Relaxed surfaces of CaHfO3 (Pnma)

Miller indices refer to the conventional cell with roughly a = 5.7 Å, b = 8.0 Å, c = 5.6 Å. A slab's termination, or an adsorbate's site, needn't be the most stable one. Unless it was free, the lattice is the bulk crystal's, which may come from another functional.

A (010) slab (8 Ca, 8 Hf and 24 O atoms), relaxed in r2SCAN+rVV10 with the first 14 atoms held:
40
Lattice="5.5386 0 0 0 5.7215 0 0 0 29.3643" pbc="T T F"
Hf 2.769 0 11.923
Hf 0 2.861 11.923
O 3.866 1.712 12.364
O 4.442 4.573 12.364
Ca 5.466 0.292 13.909
O 0.581 2.639 13.909
Ca 2.842 3.153 13.909
O 2.188 5.5 13.909
O 3.866 1.712 15.455
O 4.442 4.573 15.455
Hf 2.769 0 15.896
Hf 0 2.861 15.896
O 1.097 1.149 16.337
O 1.672 4.01 16.337
O 3.863 1.713 7.59
O 4.445 4.574 7.59
Hf 5.423 2.848 8.029
Hf 2.885 5.709 8.029
O 1.206 1.287 8.363
O 1.563 4.148 8.363
Ca 2.629 2.611 9.806
Ca 0.141 5.472 9.806
O 3.368 0.19 9.928
O 4.94 3.051 9.928
O 1.107 1.159 11.457
O 1.662 4.02 11.457
O 3.342 0.223 17.878
Ca 2.706 2.566 17.869
O 4.966 3.083 17.878
Ca 0.063 5.427 17.869
O 1.045 1.088 19.488
O 1.724 3.948 19.488
Hf 2.79 0.018 19.899
Hf 5.518 2.879 19.899
O 3.809 1.764 20.292
O 4.499 4.625 20.292
Ca 0.137 0.349 21.665
Ca 2.632 3.21 21.665
O 0.512 2.586 21.836
O 2.257 5.447 21.836

A (001) slab (8 Ca, 8 Hf and 24 O atoms), relaxed in r2SCAN+rVV10:
40
Lattice="5.7215 0 0 0 7.9449 0 0 0 25.5219" pbc="T T F"
O 4.808 0.059 7.776
O 4.808 3.914 7.776
O 2.591 5.959 8
Ca 0.215 5.959 8.289
Ca 0.165 1.986 8.486
O 2.571 1.986 8.603
Hf 3.074 4.043 8.631
Hf 3.074 7.874 8.631
O 1.167 4.314 9.716
O 1.167 7.604 9.716
O 3.857 4.327 10.401
O 3.857 7.59 10.401
O 5.406 1.986 10.736
Hf 5.719 0.012 11.336
Hf 5.719 3.96 11.336
Ca 2.501 5.959 11.35
Ca 3.108 1.986 11.477
O 0.15 5.959 11.913
O 1.631 0.476 12.499
O 1.631 3.497 12.499
O 4.492 0.476 13.023
O 4.492 3.497 13.023
O 3.011 5.959 13.609
Ca 0.247 1.986 14.045
Hf 2.858 0.012 14.186
Hf 2.858 3.96 14.186
Ca 5.362 5.959 14.172
O 2.545 1.986 14.786
O 0.996 4.327 15.121
O 0.996 7.59 15.121
O 4.028 4.314 15.806
O 4.028 7.604 15.806
O 5.431 1.986 16.919
Hf 0.213 4.043 16.89
Hf 0.213 7.874 16.89
Ca 3.026 1.986 17.036
Ca 3.076 5.959 17.233
O 5.452 5.959 17.522
O 1.948 0.059 17.746
O 1.948 3.914 17.746

A (101) slab (12 Ca, 12 Hf and 36 O atoms), relaxed in r2SCAN+rVV10 with the first 20 atoms held:
60
Lattice="7.9449 0 0 0 7.9632 0 0 0 25.7959" pbc="T T F"
Ca 5.959 3.882 11.489
Ca 5.959 0.002 11.595
O 0.441 5.311 11.734
O 3.532 5.311 11.734
O 4.413 2.135 11.756
O 7.504 2.135 11.756
Ca 1.986 7.444 11.896
Ca 1.986 3.564 12.001
O 1.986 1.423 13.163
O 4.413 7.642 13.332
O 7.504 7.642 13.332
O 5.959 5.086 13.472
Hf 0 1.668 13.735
Hf 3.972 1.668 13.735
Hf 0 5.649 13.735
Hf 3.972 5.649 13.735
O 1.986 6.213 13.998
O 0.441 3.656 14.137
O 3.532 3.656 14.137
O 5.959 1.912 14.306
Ca 5.959 7.798 7.737
O 0.45 1.537 7.775
O 3.523 1.537 7.775
Ca 5.959 4.428 7.791
O 4.454 6.153 7.766
O 7.464 6.153 7.766
Ca 1.986 3.333 7.991
Ca 1.986 7.776 8.058
O 1.986 5.461 9.071
O 4.435 3.783 9.362
O 7.482 3.783 9.362
O 5.959 1.186 9.521
Hf 3.985 1.786 9.732
Hf 7.932 1.786 9.732
Hf 0.04 5.774 9.713
Hf 3.932 5.774 9.713
O 1.986 2.363 10.037
O 0.489 7.756 10.107
O 3.484 7.756 10.107
O 5.959 6.041 10.241
Ca 5.959 7.802 15.526
O 0.401 1.136 15.705
O 3.571 1.136 15.705
Ca 5.959 3.743 15.708
O 4.431 6.001 15.752
O 7.486 6.001 15.752
Ca 1.986 3.5 16.025
Ca 1.986 7.396 16.094
O 4.152 3.57 17.214
O 7.765 3.57 17.214
O 5.959 1.343 17.372
O 1.986 5.381 17.352
Hf 0.04 1.524 17.598
Hf 3.933 1.524 17.598
Hf 4.073 5.601 17.653
Hf 7.844 5.601 17.653
O 1.986 1.974 17.947
O 0.311 7.54 18.01
O 3.662 7.54 18.01
O 5.959 5.566 18.302

A (100) slab (8 Ca, 8 Hf and 24 O atoms), relaxed in r2SCAN+rVV10:
40
Lattice="5.5386 0 0 0 7.9449 0 0 0 25.9" pbc="T T F"
O 3.708 4.102 7.787
O 3.708 7.816 7.787
O 0.532 5.959 8.316
Ca 2.908 1.986 8.42
Hf 5.387 4.069 8.744
Ca 2.731 5.959 8.718
Hf 5.387 7.848 8.744
O 5.25 1.986 8.757
O 1.699 0.402 9.77
O 1.699 3.571 9.77
O 4.537 4.393 10.473
O 4.537 7.524 10.473
Ca 0.113 1.986 11.208
O 2.196 5.959 11.273
Hf 2.729 3.985 11.477
Hf 2.729 7.932 11.477
O 3.356 1.986 11.653
Ca 5.481 5.959 11.926
O 1.117 0.433 12.671
O 1.117 3.539 12.671
O 3.886 4.405 13.229
O 3.886 7.512 13.229
Ca 2.711 1.986 13.974
O 0.587 5.959 14.247
Hf 5.498 0.013 14.423
Hf 5.498 3.96 14.423
O 4.965 1.986 14.627
Ca 2.882 5.959 14.692
O 1.768 0.421 15.427
O 1.768 3.551 15.427
O 4.469 4.374 16.13
O 4.469 7.543 16.13
O 2.48 5.959 17.143
Hf 2.618 0.097 17.156
Ca 5.5 1.986 17.182
Hf 2.618 3.876 17.156
Ca 0.139 5.959 17.48
O 3.301 1.986 17.584
O 0.939 0.129 18.113
O 0.939 3.843 18.113

A (121) slab (16 Ca, 16 Hf and 48 O atoms), relaxed in r2SCAN+rVV10:
80
Lattice="7.9632 0 0 -0.2586 11.2457 0 0 0 25.8937" pbc="T T F"
O 1.601 10.847 7.715
O 5.762 3.214 7.805
O 1.747 5.06 7.912
O 5.866 8.998 7.876
O 3.874 6.917 8.153
Ca 3.697 9.821 8.272
Ca 3.948 4.383 8.478
Ca 7.716 4.262 8.571
O 4.129 0.828 8.695
Ca -0.044 9.67 8.733
Hf 2.037 1.207 8.79
Hf 6.002 1.579 8.836
O 0.131 1.936 8.75
Hf 1.947 6.776 8.809
Hf 5.756 7.308 8.837
O -0.118 7.101 8.908
O 2.1 8.786 9.631
O 5.658 5.34 9.779
O 2.696 2.975 9.903
O 6.409 11.058 9.889
O 1.787 0.319 10.51
O 5.338 8.175 10.513
O 5.787 2.404 10.599
O 2.306 5.994 10.553
O 0.072 4.147 10.922
Ca -0.034 1.538 11.389
Ca 3.834 1.473 11.481
Hf 2.063 4.133 11.502
Hf 6.058 4.289 11.517
O -0.063 9.233 11.536
Hf 1.944 9.728 11.467
Hf 5.91 9.911 11.48
O 3.911 10.412 11.619
Ca 0.253 6.933 11.741
Ca 4.107 6.804 11.854
O 4.058 4.272 12.092
O 1.746 2.462 12.646
O 6.299 6.007 12.601
O 2.345 8.087 12.607
O 6.703 0.194 12.783
O 1.519 5.399 13.11
O 6.476 3.13 13.248
O 5.618 8.752 13.286
O 1.664 10.832 13.293
O 4.163 1.321 13.801
Ca 3.856 10.035 14.039
Ca 7.71 9.906 14.153
O 4.053 6.427 14.275
Hf 2.164 1.304 14.377
Hf 6.159 1.459 14.392
Ca 4.388 4.12 14.413
Hf 2.053 6.927 14.414
Hf 6.019 7.111 14.427
O 0.063 7.606 14.358
Ca 0.293 4.055 14.504
O 0.186 1.446 14.972
O 2.435 3.189 15.295
O 5.657 10.845 15.341
O 6.434 5.274 15.384
O 2.626 8.663 15.381
O 5.526 2.618 15.991
O 1.554 5.781 16.005
O 2.564 0.252 16.115
O 5.863 8.053 16.263
O 0.118 9.738 16.986
O 0.128 3.657 17.144
Hf 2.219 4.014 17.058
Hf 6.185 4.386 17.103
Hf 2.207 9.531 17.057
Hf 6.017 10.062 17.084
O 4.093 4.765 17.199
Ca 0.044 7.168 17.161
Ca 0.506 1.331 17.322
Ca 4.274 1.21 17.415
Ca 4.266 7.017 17.621
O 4.089 9.921 17.741
O 6.475 0.533 17.981
O 2.097 7.841 18.017
O 2.46 2.379 18.088
O 6.362 5.992 18.178
